Relaxed point defects in BeO (P63mc)

Each is one defect in a periodic cell, named by the atoms that it adds and removes. Nearby atoms may have rearranged, and its site needn't be the most stable one. Unless it was free, the lattice is the bulk crystal's, which may come from another functional.

One interstitial Ni atom (Be52NiO52, charge +4), loosely relaxed in r2SCAN:
105
Lattice="6.7263 6.9901 0 -2.6905 9.3202 0 4.0358 2.33 8.7397" pbc="T T T"
Be 1.416 8.543 0.002
Be 2.692 10.873 0.014
Be 5.347 10.937 0.001
Be 1.309 13.144 0.004
Be 3.972 8.603 0.058
Be 0.083 10.899 0.06
Be 4.016 13.119 0.061
Ni 6.723 6.984 0.609
O 1.346 3.883 1.649
O -0.001 6.215 1.648
O 2.691 6.215 1.647
O 5.424 6.243 1.626
O 6.732 8.497 1.608
O -1.393 8.567 1.617
O 4.028 3.886 1.656
O 1.346 8.538 1.652
O 4.027 8.56 1.674
O 0.016 10.874 1.682
O 2.69 10.874 1.664
O 5.386 10.882 1.651
O 4.025 13.189 1.679
Be 2.69 3.112 2.214
Be 1.344 5.44 2.206
Be 3.89 5.359 2.235
Be 0.152 7.677 2.244
Be 2.688 7.768 2.213
Be 1.377 10.091 2.214
Be 4.028 10.127 2.214
Be 6.727 10.278 2.242
Be 2.671 12.402 2.213
Be 5.384 12.429 2.217
Be 5.259 7.839 2.314
Be -1.224 10.158 2.317
Be 4.026 14.617 2.318
O 1.342 5.436 3.834
O 4.039 5.446 3.82
O -0.004 7.767 3.823
O 2.681 7.773 3.838
O 4.041 10.099 3.847
O 6.733 10.095 3.817
O 5.383 12.427 3.844
O 2.695 3.109 3.853
O 5.375 7.773 3.851
O 8.076 7.766 3.862
O 1.347 10.098 3.857
O 2.689 12.425 3.856
O 4.035 14.741 3.86
Be 1.354 3.896 4.375
Be 4.043 3.89 4.355
Be 2.67 6.232 4.376
Be 5.383 6.217 4.39
Be 1.347 8.546 4.376
Be 4.013 8.551 4.393
Be 6.717 8.558 4.388
Be 0.011 10.879 4.377
Be 2.703 10.867 4.354
Be 5.381 10.879 4.38
Be 4.043 13.176 4.398
Be 6.722 13.191 4.395
Be 5.384 15.513 4.394
O 4.038 3.902 6.034
O 2.677 6.233 6.009
O 5.389 6.219 6.009
O 4.03 8.534 6.015
O 9.406 8.542 6.049
O 1.332 8.559 6.039
O 6.715 8.553 6.007
O 2.702 10.866 6.043
O 5.408 10.875 6.014
O 8.089 10.875 6.035
O 6.726 13.205 6.035
O 5.371 15.51 6.015
O 4.026 13.183 6.05
Be 2.696 3.116 6.421
Be 1.347 10.098 6.417
Be 2.685 12.422 6.423
Be 4.029 5.509 6.486
Be 8.006 7.726 6.481
Be 2.682 7.779 6.549
Be 5.377 7.769 6.542
Be 4.101 10.066 6.484
Be 6.741 10.098 6.55
Be 5.395 12.419 6.559
Be 8.071 12.441 6.553
Be 4.025 14.742 6.551
Be 6.717 14.749 6.558
O 6.698 5.395 8.218
O 4.027 5.579 8.156
O 7.951 7.687 8.152
O 2.666 7.813 8.217
O 5.381 7.767 8.202
O 4.164 10.034 8.156
O 6.778 10.094 8.217
O 9.456 10.077 8.249
O 5.378 12.416 8.225
O 8.084 12.431 8.221
O 6.717 14.766 8.223
O 8.063 17.129 8.248
O 2.652 12.398 8.251
Be 9.164 8.404 8.506
Be 2.946 10.724 8.547
Be 4.048 4.187 8.575
Be 5.413 6.262 8.735
Be 4.059 8.493 8.735
Be 6.671 8.548 8.735

One interstitial Ni atom (Be52NiO52), loosely relaxed in r2SCAN:
105
Lattice="6.7263 6.9901 0 -2.6905 9.3202 0 4.0358 2.33 8.7397" pbc="T T T"
O 4.965 6.399 1.532
O -0.929 8.73 1.537
O 1.348 3.914 1.641
O 4.039 3.916 1.645
O -0.027 6.22 1.643
O 2.592 6.223 1.639
O 1.429 8.549 1.641
O 4.009 8.633 1.641
O 6.745 8.64 1.611
O 2.678 10.873 1.643
O 5.396 10.868 1.641
O 0.061 10.967 1.644
Ni 4.039 15.827 1.564
O 4.026 13.028 1.668
Be 2.699 3.155 2.176
Be 1.309 5.45 2.177
Be 3.925 5.459 2.173
Be 0.102 7.774 2.174
Be 2.711 7.778 2.17
Be 5.279 7.863 2.216
Be 1.36 10.095 2.168
Be 4.027 10.133 2.179
Be 6.74 10.127 2.171
Be -1.223 10.195 2.213
Be 2.633 12.369 2.185
Be 5.415 12.365 2.186
Be 4.021 14.292 2.483
O 2.69 3.123 3.829
O 1.335 5.442 3.831
O 4.024 5.44 3.824
O 0.006 7.758 3.824
O 2.697 7.767 3.827
O 5.371 7.779 3.842
O 8.089 7.777 3.842
O 1.343 10.093 3.826
O 4.037 10.105 3.835
O 6.733 10.1 3.822
O 2.679 12.415 3.843
O 5.384 12.412 3.843
O 4.032 14.654 3.967
Be 1.342 3.893 4.363
Be 4.028 3.894 4.367
Be 2.681 6.221 4.365
Be 5.364 6.215 4.371
Be 1.348 8.54 4.359
Be 4.025 8.549 4.374
Be 6.729 8.548 4.355
Be 0.012 10.888 4.372
Be 2.684 10.86 4.367
Be 5.392 10.859 4.369
Be 6.727 13.203 4.376
Be 5.398 15.53 4.367
Be 4.036 13.115 4.469
O 4.04 3.894 6.001
O 2.686 6.221 6.008
O 5.38 6.221 6.011
O 1.343 8.54 5.999
O 4.03 8.545 6.007
O 6.72 8.549 5.998
O 9.419 8.554 6.007
O 2.692 10.873 6.007
O 5.391 10.872 6.007
O 8.068 10.885 6.003
O 6.721 13.206 6.019
O 5.386 15.533 6.007
O 4.042 13.175 6.058
Be 2.69 3.126 6.529
Be 4.035 5.449 6.539
Be 2.686 7.772 6.546
Be 5.378 7.773 6.544
Be 8.061 7.768 6.523
Be 1.344 10.092 6.536
Be 4.049 10.093 6.532
Be 6.734 10.096 6.544
Be 8.071 12.435 6.545
Be 4.037 14.759 6.547
Be 6.727 14.761 6.549
Be 2.682 12.428 6.553
Be 5.392 12.415 6.571
O 8.031 7.758 8.149
O 4.035 5.466 8.175
O 6.727 5.453 8.191
O 2.686 7.773 8.195
O 5.369 7.773 8.187
O 4.077 10.083 8.156
O 6.743 10.102 8.189
O 9.411 10.139 8.156
O 5.387 12.427 8.207
O 8.069 12.447 8.19
O 2.7 12.462 8.169
O 6.719 14.762 8.198
O 8.069 17.066 8.157
Be 4.039 3.919 8.704
Be 5.379 6.228 8.724
Be 4.029 8.549 8.722
Be 6.704 8.551 8.726
Be 9.33 8.575 8.66
Be 2.779 10.901 8.669
Be 5.405 10.874 8.736
Be 8.073 10.899 8.728
Be 4.046 13.227 8.731
Be 6.725 13.211 8.733
Be 9.417 13.212 8.725
Be 5.377 15.549 8.722
Be 8.066 15.538 8.728

One interstitial Ni atom (Be52NiO52, charge -2), loosely relaxed in r2SCAN:
105
Lattice="6.7263 6.9901 0 -2.6905 9.3202 0 4.0358 2.33 8.7397" pbc="T T T"
Be 1.357 3.846 0.003
Be 5.416 10.847 0.012
Be 2.714 10.865 0.005
Be -1.65 8.766 0.144
Ni 6.451 7.531 1.301
O 4.001 3.828 1.648
O 0.063 10.826 1.624
O 5.357 10.951 1.642
O 4.034 13.188 1.632
O 1.341 3.85 1.669
O 5.287 6.016 1.666
O 0.056 6.14 1.657
O 2.689 6.193 1.651
O -1.169 8.318 1.728
O 1.365 8.513 1.656
O 3.918 8.576 1.66
O 2.704 10.88 1.655
Be -1.214 9.928 2.115
Be 2.671 3.04 2.172
Be 1.378 5.406 2.183
Be 4.001 5.376 2.194
Be 0.097 7.662 2.21
Be 2.655 7.748 2.18
Be 1.378 10.067 2.168
Be 4.049 10.132 2.184
Be 2.689 12.431 2.161
Be 5.378 12.466 2.164
Be 4.055 14.762 2.171
Be 6.676 10.288 2.337
O 6.281 8.884 2.53
Be 5.07 8.023 2.555
O 2.688 3.086 3.828
O 1.387 5.473 3.838
O 8.119 7.735 3.814
O 2.672 7.768 3.848
O 1.361 10.077 3.815
O 4.058 10.095 3.849
O 2.701 12.421 3.815
O 5.38 12.473 3.82
O 4.023 14.769 3.836
O 4.006 5.389 3.852
O 0.03 7.738 3.868
O 6.764 10.363 4.017
O 5.187 7.664 4.062
Be 6.698 8.613 4.085
Be 4.03 3.855 4.346
Be -0.007 10.848 4.349
Be 2.699 10.857 4.341
Be 4.056 13.233 4.331
Be 1.392 3.953 4.423
Be 2.705 6.222 4.382
Be 5.353 6.155 4.413
Be 1.339 8.527 4.374
Be 5.376 10.94 4.433
Be 6.745 13.199 4.383
Be 5.384 15.534 4.352
Be 3.966 8.554 4.497
O 4.095 13.222 5.944
O 4.052 3.867 5.975
O 2.713 6.214 6.028
O 1.353 8.515 6.003
O 9.428 8.525 5.976
O 6.729 8.552 6.011
O 2.7 10.845 5.955
O 8.096 10.908 6.028
O 6.751 13.192 6.029
O 5.395 15.526 6.012
O 5.396 6.171 6.053
O 4.011 8.554 6.088
O 5.361 10.892 6.057
Be 2.764 12.404 6.411
Be 2.679 3.09 6.499
Be 5.408 7.765 6.543
Be 8.063 7.777 6.531
Be 1.361 10.076 6.516
Be 6.733 10.084 6.534
Be 4.053 5.42 6.551
Be 2.695 7.76 6.589
Be 4.027 10.107 6.63
Be 5.399 12.426 6.565
Be 8.097 12.425 6.578
Be 4.058 14.746 6.55
Be 6.733 14.753 6.551
O 2.887 12.426 7.936
O 9.323 10.102 8.054
O 8.089 16.982 8.1
O 4.063 5.415 8.179
O 6.756 5.42 8.199
O 2.712 7.734 8.21
O 5.407 7.729 8.208
O 8.082 7.744 8.178
O 4.094 10.054 8.209
O 6.733 10.081 8.2
O 5.439 12.416 8.203
O 8.092 12.431 8.216
O 6.737 14.735 8.199
Be 4.214 3.794 8.486
Be 6.756 8.523 8.715
Be 9.537 8.543 8.727
Be 4.061 8.55 8.732
Be 5.37 10.838 8.727
Be 8.081 10.855 8.715
Be 4.072 13.172 8.699
Be 5.394 15.535 8.731
Be 8.097 15.516 8.722

One interstitial Ni atom (Be52NiO52, charge -1, atomic moments summing to 0.6 μB), loosely relaxed in r2SCAN:
105
Lattice="6.7263 6.9901 0 -2.6905 9.3202 0 4.0358 2.33 8.7397" pbc="T T T"
Be 2.693 6.214 0.023
Be 1.372 8.542 0.006
Be 2.69 10.896 0.008
Be 4.042 13.209 0
O 4.907 6.534 1.423
O 1.336 3.909 1.639
O 3.972 3.869 1.582
O -0.002 6.215 1.643
O 1.417 8.551 1.645
O 6.737 8.649 1.608
O -0.977 8.69 1.553
O 3.991 8.687 1.646
O 0.033 10.943 1.641
O 5.403 10.875 1.643
O 4.086 13.002 1.629
Ni 3.981 15.758 1.578
O 2.611 6.219 1.653
O 2.662 10.903 1.651
Be 2.678 3.143 2.161
Be 4.155 5.393 2.204
Be 1.345 5.452 2.175
Be 0.084 7.764 2.178
Be 2.718 7.766 2.165
Be 5.287 7.9 2.184
Be 1.355 10.103 2.168
Be 6.735 10.133 2.168
Be -1.26 10.159 2.198
Be 4.015 10.172 2.184
Be 5.424 12.393 2.186
Be 2.631 12.456 2.181
Be 3.698 14.218 2.538
O 2.692 3.12 3.825
O 1.334 5.439 3.836
O 0.025 7.756 3.829
O 2.701 7.772 3.829
O 5.374 7.781 3.827
O 8.087 7.769 3.837
O 1.344 10.092 3.83
O 4.041 10.107 3.843
O 6.735 10.096 3.823
O 3.996 5.449 3.877
O 2.687 12.396 3.878
O 5.398 12.4 3.854
O 4.08 14.656 4.013
Be 5.382 6.196 4.348
Be 6.73 8.54 4.349
Be 1.345 3.894 4.358
Be 4.04 3.898 4.367
Be 2.678 6.223 4.365
Be 1.356 8.539 4.356
Be 4.033 8.544 4.367
Be 0.008 10.885 4.36
Be 2.688 10.857 4.374
Be 5.397 10.858 4.373
Be 6.73 13.201 4.373
Be 5.404 15.511 4.358
Be 4.058 13.119 4.473
O 4.048 3.895 6.005
O 2.681 6.224 6.018
O 5.384 6.225 6.017
O 1.35 8.542 5.999
O 4.037 8.545 6.008
O 6.725 8.552 5.994
O 9.422 8.558 5.999
O 2.697 10.863 6.016
O 5.397 10.869 6.017
O 8.07 10.889 5.998
O 6.721 13.206 6.022
O 5.4 15.534 6.011
O 4.05 13.165 6.069
Be 2.695 3.137 6.516
Be 4.038 5.455 6.535
Be 2.692 7.773 6.548
Be 5.386 7.771 6.544
Be 8.064 7.764 6.515
Be 1.347 10.09 6.536
Be 4.052 10.09 6.541
Be 4.039 14.757 6.533
Be 6.741 10.095 6.551
Be 2.687 12.422 6.554
Be 5.397 12.413 6.581
Be 8.071 12.441 6.552
Be 6.734 14.763 6.55
O 8.035 7.754 8.126
O 9.417 10.169 8.121
O 8.073 17.065 8.146
O 6.716 5.44 8.173
O 4.04 5.47 8.175
O 2.703 7.777 8.186
O 5.383 7.774 8.186
O 4.079 10.085 8.164
O 6.749 10.102 8.196
O 5.391 12.428 8.216
O 2.696 12.454 8.172
O 8.069 12.458 8.195
O 6.721 14.765 8.19
Be 9.326 8.607 8.634
Be 4.038 3.917 8.705
Be 5.382 6.23 8.723
Be 4.045 8.548 8.73
Be 2.76 10.893 8.69
Be 8.075 10.907 8.738
Be 4.038 13.22 8.731
Be 9.423 13.22 8.73
Be 5.363 15.544 8.702

One interstitial Ni atom (Be52NiO52, charge +1, atomic moments summing to 1 μB), loosely relaxed in r2SCAN:
105
Lattice="6.7263 6.9901 0 -2.6905 9.3202 0 4.0358 2.33 8.7397" pbc="T T T"
Ni 4.031 15.831 1.263
O 4.967 6.378 1.536
O -0.941 8.696 1.547
O 1.337 3.881 1.647
O 4.033 3.914 1.647
O -0.021 6.215 1.645
O 2.587 6.215 1.642
O 1.431 8.555 1.643
O 3.996 8.631 1.642
O 2.691 10.895 1.647
O 5.396 10.863 1.648
O 0.07 10.955 1.646
O 6.736 8.517 1.65
O 4.031 13.116 1.671
Be 2.699 3.145 2.187
Be 1.306 5.431 2.187
Be 3.903 5.441 2.187
Be 0.129 7.754 2.187
Be 2.698 7.772 2.183
Be 5.222 7.85 2.228
Be 1.381 10.102 2.178
Be 4.023 10.138 2.188
Be 6.733 10.101 2.185
Be -1.169 10.175 2.229
Be 2.639 12.394 2.195
Be 5.416 12.377 2.193
Be 4.038 14.385 2.472
O 2.692 3.114 3.838
O 1.331 5.432 3.835
O 4.021 5.44 3.829
O 0.013 7.761 3.831
O 2.695 7.766 3.836
O 5.369 7.764 3.827
O 8.092 7.764 3.833
O 1.35 10.098 3.835
O 4.036 10.105 3.839
O 6.727 10.087 3.818
O 2.687 12.426 3.847
O 5.383 12.42 3.839
O 4.035 14.711 3.924
Be 1.34 3.885 4.365
Be 4.028 3.893 4.371
Be 2.673 6.217 4.371
Be 5.346 6.221 4.388
Be 1.354 8.547 4.373
Be 4.022 8.549 4.377
Be 6.725 8.543 4.355
Be 0.018 10.885 4.38
Be 2.688 10.866 4.376
Be 5.391 10.863 4.369
Be 4.041 13.135 4.45
Be 6.73 13.203 4.38
Be 5.417 15.535 4.384
O 4.039 3.894 6.009
O 2.685 6.222 6.015
O 5.376 6.216 6.016
O 4.031 8.54 6.006
O 6.714 8.545 5.991
O 1.345 8.556 6.027
O 9.417 8.551 6.028
O 2.693 10.875 6.031
O 5.396 10.877 6.005
O 8.067 10.884 6.004
O 4.045 13.189 6.042
O 6.726 13.214 6.021
O 5.385 15.532 6.007
Be 2.684 3.134 6.52
Be 4.029 5.449 6.542
Be 5.374 7.768 6.544
Be 8.043 7.76 6.509
Be 1.345 10.104 6.544
Be 4.067 10.085 6.514
Be 6.734 10.096 6.538
Be 2.69 12.44 6.539
Be 8.069 12.437 6.546
Be 4.036 14.76 6.548
Be 2.688 7.771 6.552
Be 5.397 12.422 6.563
Be 6.727 14.763 6.555
O 7.992 7.745 8.138
O 4.116 10.072 8.145
O 6.726 5.446 8.192
O 4.033 5.453 8.193
O 2.684 7.777 8.206
O 5.359 7.759 8.189
O 6.748 10.095 8.19
O 9.402 10.138 8.161
O 5.392 12.43 8.206
O 2.713 12.46 8.172
O 8.068 12.451 8.194
O 6.719 14.774 8.206
O 8.07 17.098 8.246
Be 9.201 8.596 8.606
Be 2.904 10.918 8.615
Be 4.039 3.927 8.682
Be 5.381 6.218 8.731
Be 4.036 8.535 8.727
Be 6.673 8.545 8.73
Be 5.434 10.878 8.736
Be 8.057 10.915 8.727
Be 4.065 13.237 8.732
Be 6.728 13.218 8.735
Be 9.413 13.211 8.731
Be 5.366 15.539 8.727
Be 8.066 15.524 8.731

One interstitial Ni atom (Be52NiO52, charge +3, atomic moments summing to 1 μB), loosely relaxed in r2SCAN:
105
Lattice="6.7263 6.9901 0 -2.6905 9.3202 0 4.0358 2.33 8.7397" pbc="T T T"
Be 1.358 3.889 0.013
Be 0.023 6.168 0.015
Be 2.677 6.222 0.012
Be 1.398 8.545 0.022
Be 4.003 8.578 0.031
Be 2.685 10.878 0.022
Be 5.356 10.893 0.012
Be 1.337 13.188 0.019
Be 0.032 10.898 0.065
Be 4.014 13.161 0.063
Ni 6.594 7.065 0.661
O 5.387 10.865 1.648
O 1.347 3.865 1.658
O 4.039 3.895 1.669
O 0.007 6.209 1.656
O 2.707 6.214 1.653
O -1.335 8.537 1.659
O 1.353 8.54 1.666
O 4.048 8.544 1.67
O 0.004 10.871 1.699
O 2.691 10.877 1.673
O 4.036 13.201 1.684
O 5.45 6.268 1.832
O 6.718 8.452 1.832
Be 2.694 3.117 2.205
Be 1.352 5.433 2.188
Be 4.009 5.431 2.185
Be 0.065 7.725 2.222
Be 2.695 7.766 2.201
Be 1.367 10.088 2.208
Be 4.038 10.107 2.201
Be 6.722 10.13 2.177
Be 2.686 12.419 2.206
Be 5.398 12.412 2.205
Be -1.259 10.119 2.333
Be 4.055 14.664 2.326
Be 5.286 7.823 2.392
O 1.347 5.439 3.827
O 0.009 7.759 3.845
O 2.688 7.773 3.842
O 4.041 10.095 3.847
O 6.729 10.089 3.823
O 5.387 12.418 3.846
O 2.704 3.104 3.9
O 4.043 5.439 3.855
O 5.356 7.783 3.944
O 8.095 7.755 3.923
O 1.345 10.097 3.874
O 2.69 12.429 3.873
O 4.057 14.738 3.901
Be 1.319 3.907 4.343
Be 4.055 3.903 4.325
Be 2.711 10.862 4.344
Be 2.672 6.231 4.359
Be 5.394 6.219 4.398
Be 1.348 8.527 4.372
Be 4.007 8.553 4.419
Be 6.712 8.563 4.399
Be 0.015 10.861 4.365
Be 5.384 10.872 4.373
Be 4.061 13.182 4.393
Be 6.728 13.193 4.383
Be 5.403 15.497 4.41
O 2.667 6.244 6.009
O 5.405 6.232 6.029
O 1.335 8.55 6.04
O 6.705 8.563 6.029
O 2.712 10.858 6.022
O 5.389 10.876 6.026
O 8.041 10.902 5.992
O 6.719 13.21 6.037
O 5.368 15.494 6.035
O 4.047 3.911 6.14
O 4.018 8.542 6.05
O 9.407 8.532 6.142
O 4.036 13.182 6.05
Be 2.611 3.163 6.363
Be 2.76 12.373 6.446
Be 4.033 5.624 6.483
Be 7.919 7.672 6.488
Be 1.422 10.058 6.45
Be 4.091 10.072 6.535
Be 2.675 7.784 6.577
Be 5.37 7.786 6.573
Be 6.714 10.112 6.564
Be 5.397 12.42 6.575
Be 8.05 12.455 6.559
Be 4.029 14.731 6.58
Be 6.719 14.743 6.578
Be 4.018 4.031 7.868
Be 9.281 8.494 7.87
O 4.024 5.517 8.144
O 8.008 7.728 8.148
O 9.383 10.125 8.103
O 6.713 5.409 8.229
O 2.668 7.797 8.228
O 5.389 7.759 8.22
O 4.121 10.055 8.189
O 6.752 10.103 8.215
O 2.629 12.395 8.238
O 5.364 12.423 8.234
O 8.065 12.434 8.214
O 6.723 14.77 8.23
O 8.069 17.16 8.236
Be 2.905 10.745 8.704

One interstitial C atom (Be52CO52, charge +2), loosely relaxed in r2SCAN:
105
Lattice="6.7263 6.9901 0 -2.6905 9.3202 0 4.0358 2.33 8.7397" pbc="T T T"
Be 2.691 6.219 0
Be 2.704 10.879 0.002
Be 1.345 13.194 0.003
Be 4.03 13.203 0.003
O 0.495 1.871 1.377
O 4.03 3.849 1.663
O 1.393 3.975 1.67
O 5.311 6.117 1.669
O -0.005 6.212 1.654
O 2.697 6.235 1.667
C 6.301 8.272 1.676
O 1.311 8.546 1.656
O 3.942 8.542 1.661
O -1.354 8.558 1.654
O 0.086 10.856 1.67
O 2.731 10.877 1.661
O 5.408 10.877 1.654
O 4.032 13.209 1.66
Be 2.717 3.106 2.208
Be 3.981 5.353 2.202
Be 1.373 5.506 2.197
Be 0.005 7.722 2.19
Be 2.607 7.774 2.2
Be 1.433 10.097 2.192
Be 4.042 10.102 2.206
Be 2.696 12.424 2.196
Be 5.354 12.468 2.188
Be 4.015 14.738 2.203
Be 4.981 7.529 2.337
Be -0.949 9.899 2.332
Be 6.772 10.512 2.315
O 1.339 5.444 3.841
O -0.013 7.768 3.835
O 2.674 7.769 3.841
O 8.081 7.761 3.83
O 1.347 10.091 3.839
O 4.039 10.09 3.842
O 6.731 10.105 3.826
O 5.381 12.421 3.832
O 4.032 14.757 3.838
O 2.696 3.106 3.866
O 4.02 5.418 3.865
O 5.332 7.737 3.877
O 2.684 12.427 3.862
Be 1.362 3.901 4.396
Be 4.04 3.876 4.386
Be 2.672 6.224 4.381
Be 5.384 6.177 4.404
Be 1.332 8.542 4.39
Be 6.714 8.538 4.382
Be 3.997 8.556 4.416
Be 0.023 10.879 4.4
Be 2.692 10.863 4.372
Be 5.357 10.88 4.398
Be 4.043 13.202 4.367
Be 6.72 13.205 4.385
Be 5.37 15.504 4.405
O 2.674 6.233 6.013
O 5.396 6.221 6.019
O 1.334 8.548 6.029
O 4.029 8.542 6.037
O 6.728 8.548 6.007
O 9.409 8.535 6.027
O 2.695 10.854 6.01
O 5.378 10.873 6.025
O 8.061 10.877 6.024
O 4.06 13.205 6.005
O 6.729 13.205 6.024
O 5.378 15.53 6.029
O 4.032 3.88 6.14
Be 4.031 5.55 6.499
Be 9.337 10.053 6.515
Be 2.791 12.371 6.493
Be 2.674 7.784 6.567
Be 5.385 7.782 6.558
Be 8.058 7.752 6.563
Be 1.346 10.087 6.563
Be 4.04 10.086 6.567
Be 6.71 10.097 6.561
Be 5.402 12.427 6.562
Be 8.064 12.439 6.562
Be 4.044 14.753 6.564
Be 6.725 14.755 6.568
Be 4.072 3.904 7.971
O 4.043 5.487 8.134
O 2.734 12.408 8.136
O 6.722 5.43 8.215
O 2.685 7.773 8.214
O 5.386 7.78 8.203
O 8.063 7.762 8.207
O 4.033 10.099 8.212
O 6.726 10.095 8.205
O 9.425 10.099 8.219
O 5.398 12.427 8.21
O 8.086 12.426 8.213
O 6.725 14.757 8.215
O 8.066 17.093 8.215
Be 5.401 6.244 8.72
Be 4.034 8.547 8.731
Be 9.402 8.508 8.739
Be 2.69 10.868 8.715
Be 5.378 10.875 8.732
Be 8.042 10.885 8.733
Be 4.068 13.201 8.723
Be 9.419 13.216 8.717

One interstitial C atom (Be52CO52, charge +4), loosely relaxed in r2SCAN:
105
Lattice="6.7263 6.9901 0 -2.6905 9.3202 0 4.0358 2.33 8.7397" pbc="T T T"
Be 1.358 3.872 0.024
Be 0.012 6.184 0.018
Be 2.694 6.201 0.018
Be 1.333 8.54 0.018
Be 2.703 10.883 0.005
Be 5.389 10.876 0.002
Be 1.353 13.197 0.009
Be -1.206 10.014 1.342
Be 5.299 7.701 1.405
O 5.39 6.163 1.605
O -1.34 8.473 1.569
O 4.034 8.555 1.627
O 0.045 10.884 1.592
O 4.03 13.175 1.638
O 1.341 3.86 1.678
O 4.03 3.876 1.666
O 0.01 6.196 1.658
O 2.707 6.209 1.661
O 1.339 8.54 1.652
O 2.7 10.86 1.66
O 5.395 10.856 1.663
O 6.792 8.365 1.988
Be 4.041 14.697 2.144
Be 2.699 3.102 2.182
Be 4.033 5.423 2.184
Be 1.366 5.456 2.194
Be 0.012 7.746 2.173
Be 2.684 7.757 2.166
Be 1.358 10.082 2.175
Be 4.036 10.098 2.173
Be 2.683 12.412 2.173
Be 5.376 12.45 2.169
Be 6.726 10.316 2.27
C 6.865 7.948 3.234
O 1.359 5.439 3.848
O 7.972 7.704 3.776
O -0.02 7.764 3.824
O 2.678 7.772 3.821
O 1.321 10.099 3.839
O 4.037 10.098 3.846
O 5.365 12.465 3.826
O 4.037 14.725 3.821
O 2.681 3.107 3.869
O 4.063 5.45 3.865
O 5.739 7.784 3.874
O 6.688 10.173 3.891
O 2.67 12.431 3.865
Be 4.036 3.892 4.345
Be 1.362 3.927 4.414
Be 5.417 6.079 4.43
Be 2.691 6.221 4.372
Be 1.293 8.531 4.361
Be 3.743 8.678 4.434
Be 0.088 10.933 4.391
Be 2.658 10.898 4.364
Be 5.307 11.011 4.37
Be 4.025 13.189 4.368
Be 6.742 13.201 4.368
Be 5.379 15.363 4.429
Be 6.188 9.061 4.849
O 2.698 6.222 6.013
O 5.394 6.214 6.022
O 1.351 8.529 5.999
O 4.077 8.536 5.967
O 9.395 8.53 6.004
O 5.397 10.841 6.001
O 2.698 10.854 6.022
O 4.043 13.188 6.034
O 6.735 13.199 6.009
O 5.375 15.525 6.01
O 8.08 10.876 6.065
O 4.037 3.852 6.217
O 6.707 8.587 6.154
Be 4.031 5.525 6.541
Be 9.35 10.045 6.514
Be 1.342 10.054 6.529
Be 2.768 12.369 6.499
Be 5.377 7.729 6.643
Be 8.058 7.74 6.562
Be 2.673 7.752 6.568
Be 4.053 10.086 6.567
Be 5.418 12.433 6.551
Be 8.079 12.458 6.56
Be 6.732 14.743 6.563
Be 4.049 14.753 6.571
Be 6.75 10.158 6.681
Be 4.049 3.903 8.066
O 4.048 5.448 8.2
O 6.733 5.445 8.195
O 5.383 7.743 8.24
O 8.068 7.746 8.193
O 2.703 7.755 8.2
O 4.057 10.061 8.178
O 5.409 12.413 8.182
O 8.083 12.446 8.203
O 6.72 14.745 8.201
O 8.068 17.04 8.157
O 6.723 10.112 8.252
O 2.706 12.409 8.341
O 9.432 10.086 8.368
Be 9.421 8.395 8.691
Be 2.693 10.708 8.669
Be 7.984 10.954 8.72
Be 4.17 13.269 8.682
Be 8.068 15.481 8.727

One interstitial C atom (Be52CO52), loosely relaxed in r2SCAN:
105
Lattice="6.7263 6.9901 0 -2.6905 9.3202 0 4.0358 2.33 8.7397" pbc="T T T"
Be 5.37 6.211 0
Be -1.34 8.547 0.004
Be 1.35 8.549 0.002
Be 4.056 8.549 0.014
Be -0.02 10.865 0.021
Be 2.693 10.872 0.004
Be 1.335 13.193 0.005
Be 4.028 13.217 0.01
O 6.726 9.084 1.168
O 1.388 3.976 1.643
O 5.315 6.11 1.65
O 0.013 6.209 1.647
O 5.346 10.974 1.642
O 4.015 3.844 1.655
O 2.698 6.234 1.655
O -1.297 8.45 1.653
O 1.348 8.541 1.656
O 4.023 8.536 1.668
O 0.018 10.842 1.677
O 2.702 10.866 1.653
O 4.017 13.211 1.657
C 6.728 8.089 1.996
Be 2.675 3.083 2.184
Be 3.999 5.377 2.184
Be 1.369 5.48 2.182
Be 0.031 7.726 2.191
Be 2.68 7.781 2.187
Be 1.375 10.095 2.19
Be 4.053 10.099 2.185
Be 6.73 10.352 2.151
Be 2.686 12.417 2.183
Be 5.359 12.48 2.186
Be 4.026 14.748 2.189
Be 5.201 7.6 2.321
Be -1.166 9.937 2.352
O 2.688 3.085 3.841
O 1.34 5.427 3.829
O 4.021 5.415 3.841
O 0.011 7.745 3.849
O 2.677 7.77 3.836
O 1.364 10.091 3.844
O 4.044 10.09 3.839
O 6.729 10.068 3.777
O 2.691 12.42 3.837
O 5.384 12.425 3.839
O 4.042 14.754 3.841
O 5.307 7.724 3.951
O 8.152 7.709 3.976
Be 1.351 3.869 4.357
Be 4.03 3.868 4.364
Be 2.674 6.217 4.354
Be 5.38 6.182 4.395
Be 1.342 8.54 4.382
Be 4.007 8.544 4.411
Be 6.732 8.498 4.378
Be 0.035 10.862 4.42
Be 2.702 10.867 4.369
Be 5.379 10.863 4.364
Be 4.037 13.198 4.369
Be 6.73 13.191 4.379
Be 5.397 15.49 4.429
O 4.033 3.889 6.016
O 2.664 6.236 5.979
O 5.405 6.212 6.008
O 1.335 8.55 6.029
O 9.435 8.545 6.049
O 4.021 8.553 6.043
O 6.733 8.551 6.027
O 2.697 10.869 6.016
O 5.388 10.871 6.012
O 8.065 10.873 6.001
O 4.041 13.197 6.014
O 6.726 13.198 6.027
O 5.382 15.507 6.061
Be 2.672 3.099 6.535
Be 4.029 5.498 6.46
Be 5.384 7.775 6.547
Be 2.707 12.415 6.528
Be 8.071 12.427 6.547
Be 2.678 7.78 6.558
Be 8.075 7.758 6.56
Be 1.353 10.098 6.572
Be 4.041 10.101 6.562
Be 6.729 10.099 6.56
Be 5.384 12.424 6.56
Be 4.033 14.743 6.571
Be 6.729 14.749 6.576
O 4.029 5.58 8.03
O 6.712 5.427 8.217
O 2.677 7.803 8.2
O 5.392 7.799 8.194
O 8.064 7.76 8.206
O 4.043 10.111 8.202
O 6.736 10.11 8.209
O 9.412 10.1 8.17
O 2.689 12.428 8.166
O 5.379 12.429 8.21
O 8.081 12.431 8.203
O 6.726 14.755 8.218
O 8.071 17.098 8.218
Be 4.03 4.004 8.42
Be 5.381 6.248 8.705
Be 4.038 8.559 8.73
Be 6.732 8.557 8.737
Be 9.412 13.244 8.707
